Relaxed structures from a DFT study of the asymmetric 24.7° tilt grain boundary about [110], (-6 6 5)/(-7 7 1) in bcc Mo

They can include metastable forms and reference structures, such as a clean host or a free molecule. Learned potentials proposed many of the starting structures, and made any amorphous part.

A form of the boundary (Mo317), relaxed in r2SCAN:
317
Lattice="4.4559 0 0.0004 2.2279 22.0551 0.014 2.2206 -7.9883 50.9687" pbc="T T T"
Mo 0 0 0
Mo 2.228 9.1 0.144
Mo 4.456 18.18 0.345
Mo 4.456 5.242 0.446
Mo 2.228 14.312 0.662
Mo 2.228 1.363 0.785
Mo 4.456 10.461 0.955
Mo 2.228 19.542 1.138
Mo 2.228 6.605 1.246
Mo 4.456 15.675 1.472
Mo 4.456 2.731 1.567
Mo 2.228 11.817 1.765
Mo 4.456 20.903 1.923
Mo 4.456 7.97 2.053
Mo 2.228 17.035 2.263
Mo 2.228 4.097 2.353
Mo 4.457 13.178 2.579
Mo 4.456 0.209 2.709
Mo 2.228 9.326 2.866
Mo 4.456 18.4 3.061
Mo 4.456 5.467 3.15
Mo 2.228 14.531 3.385
Mo 2.228 1.577 3.477
Mo 4.456 10.686 3.684
Mo 2.228 19.757 3.847
Mo 2.228 6.835 3.95
Mo 4.456 15.898 4.185
Mo 4.456 2.942 4.255
Mo 2.228 12.036 4.494
Mo 4.456 21.123 4.651
Mo 4.456 8.197 4.775
Mo 2.228 17.262 4.972
Mo 2.227 4.323 5.051
Mo 4.456 13.394 5.312
Mo 4.455 0.427 5.41
Mo 2.228 9.547 5.592
Mo 4.455 5.696 5.834
Mo 4.456 18.645 5.786
Mo 2.229 14.734 6.114
Mo 2.228 1.808 6.167
Mo 4.457 10.908 6.416
Mo 6.685 19.994 6.6
Mo 2.227 7.058 6.676
Mo 4.455 3.181 6.909
Mo 4.456 16.11 6.882
Mo 2.228 12.251 7.236
Mo 2.227 -0.708 7.39
Mo 4.456 8.401 7.506
Mo 2.228 17.482 7.597
Mo 2.227 4.558 7.724
Mo 4.455 0.663 8.06
Mo 4.457 13.607 8.082
Mo 2.228 9.757 8.326
Mo 4.456 5.903 8.529
Mo 4.456 18.959 8.562
Mo 2.226 2.093 8.824
Mo 2.228 14.907 8.862
Mo 4.456 11.121 9.092
Mo 2.227 7.248 9.43
Mo 4.455 16.31 9.524
Mo 6.683 20.282 9.478
Mo 4.455 3.452 9.561
Mo 2.227 -0.254 10.114
Mo 2.229 12.567 10.057
Mo 6.683 17.699 10.069
Mo 4.456 8.542 10.248
Mo 2.228 4.661 10.419
Mo 4.453 1.192 10.595
Mo 2.228 9.91 11.008
Mo 4.456 13.932 11.019
Mo 4.454 6.005 11.087
Mo 4.455 11.294 11.589
Mo 6.685 15.452 11.613
Mo 4.456 17.044 12.009
Mo 4.456 20.119 12.167
Mo 6.684 18.617 12.293
Mo 4.456 -0.445 12.42
Mo 2.229 7.548 12.359
Mo 2.226 1.407 12.485
Mo 4.454 3.03 12.576
Mo 2.226 4.602 12.998
Mo 4.456 8.979 13.113
Mo 4.456 6.071 13.454
Mo 2.228 10.559 13.543
Mo 2.227 13.659 13.608
Mo 4.456 12.159 13.837
Mo 4.456 15.197 13.876
Mo 6.683 16.753 14.165
Mo 4.456 18.368 14.342
Mo 4.456 -2.087 14.476
Mo 2.228 -0.511 14.559
Mo 4.456 1.061 14.699
Mo 2.227 2.615 14.872
Mo 4.456 4.129 15.159
Mo 2.229 5.737 15.382
Mo 4.458 7.311 15.549
Mo 2.229 8.814 15.519
Mo 4.456 10.333 15.748
Mo 2.228 11.921 15.899
Mo 4.456 13.488 16.027
Mo 6.684 15.018 16.15
Mo 4.456 16.585 16.339
Mo 6.684 18.154 16.523
Mo 2.228 -2.328 16.661
Mo 4.456 -0.758 16.807
Mo 2.228 0.805 16.948
Mo 4.456 2.351 17.136
Mo 2.228 3.902 17.339
Mo 4.456 5.46 17.545
Mo 2.229 7.039 17.686
Mo 4.456 8.601 17.814
Mo 2.229 10.153 17.951
Mo 4.456 11.711 18.111
Mo 6.684 13.269 18.253
Mo 4.455 14.827 18.404
Mo 6.684 16.383 18.563
Mo 4.456 17.948 18.731
Mo 4.456 -2.545 18.884
Mo 2.228 -0.988 19.035
Mo 4.456 0.568 19.192
Mo 2.228 2.12 19.372
Mo 4.456 3.678 19.548
Mo 2.227 5.247 19.721
Mo 4.456 6.813 19.894
Mo 2.228 8.38 20.035
Mo 4.456 9.94 20.179
Mo 6.684 11.502 20.329
Mo 4.456 13.059 20.485
Mo 6.683 14.616 20.638
Mo 4.456 16.173 20.788
Mo 6.684 17.732 20.953
Mo 2.228 -2.764 21.113
Mo 4.455 -1.207 21.267
Mo 2.227 0.351 21.428
Mo 4.455 1.908 21.6
Mo 2.227 3.467 21.768
Mo 4.455 5.03 21.931
Mo 2.228 6.594 22.095
Mo 4.456 8.158 22.248
Mo 6.684 9.72 22.398
Mo 4.455 11.282 22.553
Mo 6.684 12.841 22.705
Mo 4.455 14.4 22.863
Mo 6.683 15.958 23.02
Mo 4.455 17.516 23.183
Mo 4.455 -2.981 23.338
Mo 2.227 -1.424 23.496
Mo 4.455 0.133 23.656
Mo 2.227 1.691 23.821
Mo 4.455 3.25 23.984
Mo 2.227 4.812 24.142
Mo 4.455 6.375 24.302
Mo 6.683 7.94 24.459
Mo 4.455 9.503 24.614
Mo 6.683 11.066 24.772
Mo 4.455 12.625 24.931
Mo 6.683 14.184 25.091
Mo 4.455 15.742 25.247
Mo 6.682 17.298 25.409
Mo 2.227 -3.2 25.565
Mo 4.455 -1.643 25.726
Mo 2.226 -0.086 25.882
Mo 4.454 1.473 26.042
Mo 2.226 3.033 26.201
Mo 4.454 4.595 26.36
Mo 2.226 6.158 26.515
Mo 4.455 7.723 26.671
Mo 6.683 9.286 26.832
Mo 4.455 10.849 26.99
Mo 6.682 12.408 27.153
Mo 4.455 13.966 27.317
Mo 6.683 15.523 27.478
Mo 4.454 17.08 27.636
Mo 4.454 -3.417 27.791
Mo 2.226 -1.86 27.954
Mo 4.454 -0.301 28.111
Mo 2.226 1.258 28.268
Mo 4.454 2.817 28.42
Mo 2.226 4.378 28.575
Mo 4.454 5.941 28.726
Mo 6.682 7.504 28.879
Mo 4.455 9.069 29.042
Mo 6.682 10.632 29.205
Mo 4.454 12.191 29.374
Mo 6.682 13.747 29.545
Mo 4.454 15.305 29.706
Mo 6.681 16.863 29.861
Mo 2.226 -3.633 30.021
Mo 4.454 -2.074 30.185
Mo 2.226 -0.518 30.336
Mo 4.453 1.039 30.488
Mo 2.226 2.596 30.645
Mo 4.453 4.159 30.795
Mo 6.682 5.719 30.939
Mo 4.453 7.286 31.079
Mo 6.682 8.852 31.252
Mo 4.454 10.42 31.426
Mo 6.682 11.979 31.601
Mo 4.454 13.53 31.781
Mo 6.681 15.087 31.939
Mo 4.453 16.644 32.089
Mo 4.454 -3.849 32.243
Mo 2.226 -2.284 32.411
Mo 4.454 -0.729 32.57
Mo 2.226 0.83 32.721
Mo 4.453 2.388 32.863
Mo 6.681 3.946 33.023
Mo 4.453 5.497 33.159
Mo 6.681 7.06 33.288
Mo 4.454 8.639 33.429
Mo 6.681 10.196 33.634
Mo 4.454 11.748 33.837
Mo 6.681 13.293 34.026
Mo 4.454 14.857 34.167
Mo 6.682 16.426 34.312
Mo 2.225 -4.055 34.451
Mo 4.453 -2.487 34.635
Mo 2.225 -0.92 34.823
Mo 4.454 0.61 34.946
Mo 6.681 2.178 35.074
Mo 4.453 3.765 35.225
Mo 4.451 6.787 35.424
Mo 6.681 5.284 35.455
Mo 6.681 8.361 35.591
Mo 4.453 9.969 35.815
Mo 6.682 11.484 36.101
Mo 4.453 13.038 36.275
Mo 6.682 14.609 36.414
Mo 4.454 16.186 36.498
Mo 4.453 -4.269 36.632
Mo 2.226 -2.654 36.809
Mo 4.453 -1.099 37.097
Mo 4.454 1.939 37.136
Mo 6.683 0.44 37.366
Mo 6.682 3.54 37.43
Mo 4.453 8.027 37.52
Mo 4.453 5.119 37.86
Mo 6.683 9.497 37.976
Mo 4.456 11.069 38.398
Mo 6.684 12.691 38.489
Mo 6.681 6.55 38.614
Mo 4.453 14.544 38.553
Mo 2.225 -4.519 38.68
Mo 4.453 -6.02 38.807
Mo 4.454 -2.946 38.964
Mo 2.225 -1.354 39.361
Mo 4.454 2.805 39.384
Mo 4.455 8.093 39.887
Mo 4.453 0.166 39.954
Mo 6.682 4.188 39.966
Mo 4.457 12.906 40.378
Mo 6.681 9.438 40.554
Mo 4.454 5.557 40.725
Mo 2.227 -3.6 40.904
Mo 6.68 1.531 40.917
Mo 6.683 14.353 40.86
Mo 4.454 -2.211 41.45
Mo 4.454 10.646 41.413
Mo 2.227 -6.184 41.495
Mo 6.682 6.851 41.543
Mo 4.453 2.978 41.881
Mo 6.682 -0.808 42.111
Mo 6.683 12.005 42.149
Mo 4.453 -4.86 42.411
Mo 4.453 8.196 42.444
Mo 6.681 4.341 42.647
Mo 4.452 0.492 42.892
Mo 4.454 13.436 42.913
Mo 6.682 9.54 43.249
Mo 6.682 -3.384 43.376
Mo 4.454 5.697 43.468
Mo 6.682 14.807 43.584
Mo 6.681 1.848 43.738
Mo 4.453 -2.011 44.092
Mo 4.454 10.917 44.065
Mo 6.682 7.041 44.297
Mo 2.225 -5.896 44.374
Mo 4.453 3.19 44.557
Mo 6.682 12.291 44.806
Mo 6.68 -0.635 44.86
Mo 4.454 8.403 45.14
Mo 4.454 -4.546 45.187
Mo 6.681 4.551 45.381
Mo 4.454 13.671 45.563
Mo 4.453 0.704 45.662
Mo 6.682 9.776 45.923
Mo 6.681 -3.163 46.002
Mo 4.454 5.901 46.199
Mo 4.453 -7.024 46.323
Mo 6.681 2.063 46.48
Mo 4.454 11.156 46.718
Mo 4.453 -1.799 46.789
Mo 6.681 7.264 47.024
Mo 6.682 -5.658 47.127
Mo 4.454 3.412 47.289
Mo 6.682 12.522 47.497
Mo 6.681 -0.432 47.589
Mo 4.453 8.632 47.823
Mo 4.454 -4.302 47.913
Mo 6.682 4.772 48.107
Mo 4.453 13.889 48.264
Mo 4.453 0.921 48.395
Mo 6.681 10.002 48.62
Mo 6.681 -2.936 48.711
Mo 4.453 6.129 48.921
Mo 4.454 -6.805 49.05
Mo 6.681 2.282 49.209
Mo 4.454 11.368 49.406
Mo 4.453 -1.576 49.502
Mo 6.682 7.494 49.728
Mo 6.682 -5.444 49.836
Mo 4.454 3.637 50.018
Mo 6.681 12.735 50.189
Mo 6.681 -0.213 50.311
Mo 4.454 8.857 50.527
Mo 4.453 -4.081 50.629
Mo 6.681 4.999 50.83

A form of the boundary (Mo306), relaxed in r2SCAN:
306
Lattice="4.4559 0 0.0004 2.2279 22.0551 -0.005 -0.0089 -8.7324 49.2093" pbc="T T T"
Mo 0 0 0
Mo 2.228 9.095 0.173
Mo 4.455 18.189 0.29
Mo 4.456 5.229 0.506
Mo 2.228 14.32 0.617
Mo 2.228 1.364 0.809
Mo 4.456 10.454 0.96
Mo 2.228 19.557 1.093
Mo 2.228 6.587 1.303
Mo 4.456 15.681 1.408
Mo 4.456 2.728 1.617
Mo 2.228 11.812 1.753
Mo 4.456 20.921 1.899
Mo 4.455 7.948 2.101
Mo 2.228 17.05 2.196
Mo 2.228 4.088 2.42
Mo 4.456 13.169 2.542
Mo 4.456 0.237 2.711
Mo 2.228 9.306 2.891
Mo 4.455 18.416 2.99
Mo 4.456 5.447 3.23
Mo 2.228 14.528 3.329
Mo 2.228 1.593 3.527
Mo 4.455 10.668 3.681
Mo 2.227 19.788 3.793
Mo 2.228 6.801 4.024
Mo 4.455 15.897 4.099
Mo 4.456 2.954 4.346
Mo 2.228 12.023 4.467
Mo 4.455 21.16 4.602
Mo 4.456 8.165 4.821
Mo 2.227 17.263 4.882
Mo 2.228 4.303 5.152
Mo 4.456 13.388 5.269
Mo 4.456 0.464 5.432
Mo 2.227 9.529 5.599
Mo 4.455 18.648 5.683
Mo 4.456 5.662 5.963
Mo 2.227 14.746 6.026
Mo 2.228 1.814 6.262
Mo 4.456 10.911 6.41
Mo 2.227 20.022 6.473
Mo 2.228 6.999 6.762
Mo 4.454 16.129 6.785
Mo 4.456 3.173 7.079
Mo 2.228 12.261 7.218
Mo 2.227 -0.672 7.327
Mo 4.456 8.38 7.516
Mo 2.227 17.497 7.525
Mo 2.228 4.519 7.901
Mo 4.454 13.615 8.004
Mo 4.456 0.665 8.18
Mo 2.228 9.752 8.224
Mo 4.455 18.878 8.35
Mo 4.456 5.877 8.739
Mo 2.226 14.981 8.672
Mo 2.228 2.017 9.004
Mo 2.228 20.213 9.148
Mo 4.455 11.23 9.182
Mo 4.454 16.413 9.431
Mo 2.228 7.186 9.508
Mo 4.455 3.377 9.751
Mo 2.227 -0.484 10.106
Mo 2.226 12.557 10.096
Mo 4.455 8.598 10.156
Mo 2.227 17.758 10.176
Mo 2.229 4.849 10.724
Mo 2.226 9.987 10.696
Mo 4.453 14.076 10.727
Mo 4.456 0.788 10.958
Mo 4.455 18.952 11.034
Mo 2.224 15.513 11.2
Mo 4.455 -1.77 11.671
Mo 2.228 2.181 11.691
Mo 4.456 6.248 11.671
Mo 4.456 3.594 12.229
Mo 2.228 7.782 12.251
Mo 4.454 9.379 12.637
Mo 4.455 12.445 12.795
Mo 2.227 10.95 12.912
Mo 2.227 13.938 13.057
Mo 4.453 15.772 13.095
Mo 2.226 17.381 13.183
Mo 2.228 -0.071 13.473
Mo 4.455 18.921 13.594
Mo 4.458 1.403 13.857
Mo 4.457 -1.644 14.021
Mo 2.228 2.989 14.19
Mo 2.227 6.05 14.269
Mo 4.456 4.561 14.444
Mo 4.456 7.573 14.52
Mo 2.227 9.121 14.802
Mo 4.455 10.724 14.972
Mo 2.226 12.316 15.105
Mo 4.454 13.892 15.19
Mo 2.227 15.463 15.321
Mo 4.454 17.013 15.488
Mo 2.226 18.536 15.776
Mo 2.229 -1.904 15.985
Mo 4.457 -0.311 16.098
Mo 2.229 1.192 16.146
Mo 4.457 2.723 16.38
Mo 2.228 4.298 16.535
Mo 4.455 5.862 16.665
Mo 2.228 7.391 16.793
Mo 4.455 8.955 16.978
Mo 2.227 10.52 17.159
Mo 4.454 12.092 17.292
Mo 2.226 13.661 17.435
Mo 4.454 15.223 17.574
Mo 2.227 16.773 17.757
Mo 4.454 18.328 17.952
Mo 4.455 -2.162 18.138
Mo 2.228 -0.59 18.281
Mo 4.456 0.965 18.424
Mo 2.228 2.523 18.584
Mo 4.455 4.081 18.746
Mo 2.227 5.641 18.889
Mo 4.455 7.198 19.043
Mo 2.227 8.754 19.2
Mo 4.455 10.319 19.365
Mo 2.227 11.882 19.513
Mo 4.454 13.441 19.66
Mo 2.226 14.997 19.817
Mo 4.454 16.551 19.99
Mo 2.226 18.111 20.163
Mo 2.227 -2.38 20.333
Mo 4.455 -0.816 20.504
Mo 2.227 0.745 20.654
Mo 4.455 2.302 20.809
Mo 2.227 3.865 20.961
Mo 4.455 5.424 21.115
Mo 2.226 6.982 21.271
Mo 4.454 8.54 21.421
Mo 2.226 10.101 21.579
Mo 4.454 11.662 21.735
Mo 2.226 13.221 21.887
Mo 4.454 14.781 22.046
Mo 2.226 16.338 22.216
Mo 4.454 17.898 22.385
Mo 4.454 -2.596 22.552
Mo 2.226 -1.035 22.719
Mo 4.454 0.527 22.874
Mo 2.226 2.085 23.029
Mo 4.454 3.646 23.185
Mo 2.226 5.205 23.338
Mo 4.454 6.765 23.491
Mo 2.226 8.324 23.646
Mo 4.453 9.884 23.803
Mo 2.226 11.445 23.957
Mo 4.453 13.004 24.113
Mo 2.225 14.564 24.271
Mo 4.453 16.123 24.437
Mo 2.226 17.683 24.599
Mo 2.226 -2.812 24.77
Mo 4.454 -1.253 24.936
Mo 2.226 0.307 25.094
Mo 4.453 1.866 25.25
Mo 2.226 3.427 25.405
Mo 4.453 4.987 25.561
Mo 2.225 6.547 25.716
Mo 4.453 8.106 25.87
Mo 2.225 9.666 26.022
Mo 4.453 11.226 26.178
Mo 2.225 12.785 26.333
Mo 4.453 14.346 26.488
Mo 2.225 15.907 26.656
Mo 2.225 -4.587 26.822
Mo 4.453 -3.027 26.991
Mo 2.225 -1.47 27.161
Mo 4.453 0.09 27.32
Mo 2.225 1.649 27.472
Mo 4.453 3.21 27.628
Mo 2.225 4.771 27.786
Mo 4.453 6.329 27.936
Mo 2.224 7.887 28.092
Mo 4.452 9.446 28.247
Mo 2.224 11.009 28.398
Mo 4.452 12.566 28.553
Mo 2.224 14.127 28.703
Mo 4.452 15.691 28.874
Mo 4.453 -4.8 29.044
Mo 2.225 -3.24 29.218
Mo 4.453 -1.686 29.391
Mo 2.225 -0.13 29.547
Mo 4.452 1.429 29.694
Mo 2.224 2.992 29.843
Mo 4.452 4.557 30.007
Mo 2.224 6.113 30.164
Mo 4.452 7.67 30.318
Mo 2.224 9.23 30.461
Mo 4.451 10.788 30.624
Mo 2.223 12.346 30.784
Mo 4.451 13.901 30.926
Mo 2.224 15.474 31.069
Mo 2.225 -5.017 31.255
Mo 4.452 -3.462 31.45
Mo 2.225 -1.912 31.634
Mo 4.453 -0.35 31.772
Mo 2.225 1.219 31.915
Mo 4.452 2.791 32.048
Mo 2.224 4.356 32.229
Mo 4.451 5.92 32.415
Mo 2.224 7.449 32.542
Mo 4.451 9.013 32.673
Mo 2.222 10.588 32.827
Mo 4.45 12.12 33.062
Mo 2.222 13.622 33.109
Mo 4.451 15.215 33.222
Mo 4.453 -5.224 33.431
Mo 2.225 -3.702 33.719
Mo 4.452 -2.152 33.886
Mo 2.225 -0.581 34.017
Mo 4.453 0.995 34.102
Mo 2.224 2.587 34.235
Mo 4.452 4.19 34.406
Mo 2.223 5.738 34.687
Mo 2.223 8.75 34.763
Mo 4.452 7.262 34.938
Mo 4.451 10.322 35.018
Mo 2.223 14.955 35.186
Mo 2.222 11.909 35.351
Mo 2.224 -5.61 35.613
Mo 4.451 13.382 35.734
Mo 4.453 -4.07 36.024
Mo 2.226 -2.461 36.112
Mo 4.452 -0.627 36.15
Mo 4.452 2.361 36.295
Mo 2.224 0.867 36.412
Mo 2.225 3.932 36.57
Mo 4.451 5.529 36.956
Mo 2.223 9.717 36.979
Mo 2.223 7.063 37.536
Mo 4.451 11.13 37.516
Mo 2.224 15.081 37.537
Mo 4.455 -2.202 38.008
Mo 2.224 -5.641 38.173
Mo 2.223 12.523 38.249
Mo 2.226 -0.764 38.48
Mo 4.453 3.324 38.511
Mo 4.45 8.462 38.483
Mo 4.452 -4.447 39.032
Mo 4.453 0.754 39.111
Mo 2.224 4.713 39.051
Mo 4.452 13.795 39.101
Mo 2.224 9.934 39.457
Mo 4.452 6.125 39.699
Mo 2.225 -3.102 39.776
Mo 2.224 2.081 40.026
Mo 4.451 -6.902 40.059
Mo 4.451 11.294 40.203
Mo 4.453 -1.669 40.536
Mo 2.223 7.434 40.468
Mo 2.224 -5.567 40.857
Mo 4.451 3.559 40.983
Mo 2.223 12.646 41.027
Mo 2.225 -0.304 41.204
Mo 4.451 8.792 41.307
Mo 4.452 -4.185 41.682
Mo 2.223 4.931 41.691
Mo 4.452 13.983 41.881
Mo 4.451 1.05 41.989
Mo 2.223 10.139 42.128
Mo 2.225 -2.818 42.422
Mo 4.451 6.312 42.446
Mo 4.452 -6.711 42.734
Mo 2.223 2.4 42.797
Mo 4.451 11.497 42.945
Mo 4.453 -1.435 43.181
Mo 2.223 7.65 43.244
Mo 2.224 -5.337 43.524
Mo 4.452 3.782 43.608
Mo 2.223 12.847 43.775
Mo 2.223 -0.077 43.938
Mo 4.451 9.008 44.055
Mo 4.452 -3.952 44.325
Mo 2.223 5.146 44.386
Mo 2.224 -7.849 44.606
Mo 4.451 1.288 44.741
Mo 2.223 10.357 44.861
Mo 2.224 -2.586 45.109
Mo 4.451 6.51 45.183
Mo 4.452 -6.477 45.414
Mo 2.224 2.643 45.526
Mo 4.451 11.718 45.68
Mo 4.451 -1.217 45.878
Mo 2.223 7.864 45.977
Mo 2.224 -5.105 46.217
Mo 4.451 4.005 46.317
Mo 2.224 13.074 46.497
Mo 2.223 0.142 46.665
Mo 4.451 9.223 46.787
Mo 4.452 -3.739 47.011
Mo 2.224 5.363 47.106
Mo 2.223 -7.61 47.309
Mo 4.451 1.499 47.454
Mo 2.223 10.583 47.59
Mo 2.223 -2.37 47.799
Mo 4.451 6.724 47.904
Mo 4.451 -6.246 48.115
Mo 2.223 2.857 48.247
Mo 4.451 11.947 48.399
Mo 4.451 -1.009 48.59
Mo 2.223 8.082 48.701
Mo 2.224 -4.878 48.917
Mo 4.451 4.216 49.034
